Relaxed crystal structures

PmAuSb (P63/mmc), relaxed in r2SCAN:
{"group": "P6_3/mmc", "cell": {"a": 4.601, "c": 16.734}, "sites": [["Pm", "2a", 0, 0, 0], ["Pm", "2b", 0, 0, 0.25], ["Au", "4f", "1/3", "2/3", 0.1626], ["Sb", "4f", "1/3", "2/3", 0.6096]]}

CaAuSb (P63mc), relaxed in PBEsol:
{"group": "P6_3mc", "cell": {"a": 4.651, "c": 7.596}, "sites": [["Ca", "2a", 0, 0, 0], ["Au", "2b", "1/3", "2/3", 0.307], ["Sb", "2b", "1/3", "2/3", 0.7188]]}

KAuSb (Cmcm), relaxed in r2SCAN:
{"group": "Cmcm", "cell": {"a": 14.568, "b": 8.143, "c": 7.111}, "sites": [["K", "8g", 0.1654, 0.6653, 0.25], ["Au", "8e", 0.1043, 0, 0], ["Sb", "8g", 0.1, 0.2397, 0.25]]}

KAuSb (Cmcm), relaxed in r2SCAN:
{"group": "Cmcm", "cell": {"a": 7.869, "b": 14.539, "c": 6.847}, "sites": [["K", "4c", 0, 0.1137, 0.25], ["K", "4c", 0, 0.6767, 0.25], ["Au", "8e", 0.3096, 0, 0], ["Sb", "8g", 0.1908, 0.3616, 0.25]]}

NaAuSb (P63/mmc), relaxed in r2SCAN:
{"group": "P6_3/mmc", "cell": {"a": 4.645, "c": 7.932}, "sites": [["Na", "2a", 0, 0, 0], ["Au", "2c", "1/3", "2/3", 0.25], ["Sb", "2d", "1/3", "2/3", 0.75]]}

NaAuSb (Cmcm), relaxed in r2SCAN:
{"group": "Cmcm", "cell": {"a": 6.992, "b": 14.593, "c": 6.002}, "sites": [["Na", "4c", 0, 0.1264, 0.25], ["Na", "4c", 0, 0.6639, 0.25], ["Au", "8e", 0.2839, 0, 0], ["Sb", "8g", 0.216, 0.3491, 0.25]]}

RbAuSb (Cmcm), relaxed in r2SCAN:
{"group": "Cmcm", "cell": {"a": 8.204, "b": 14.504, "c": 7.249}, "sites": [["Rb", "4c", 0, 0.1097, 0.25], ["Rb", "4c", 0, 0.6806, 0.25], ["Au", "8e", 0.3165, 0, 0], ["Sb", "8g", 0.1822, 0.3676, 0.25]]}

KAuSb (Cmcm), relaxed in PBEsol:
{"group": "Cmcm", "cell": {"a": 7.791, "b": 14.757, "c": 6.529}, "sites": [["K", "4c", 0, 0.1149, 0.25], ["K", "4c", 0, 0.6792, 0.25], ["Au", "8e", 0.3134, 0, 0], ["Sb", "8g", 0.1926, 0.3601, 0.25]]}
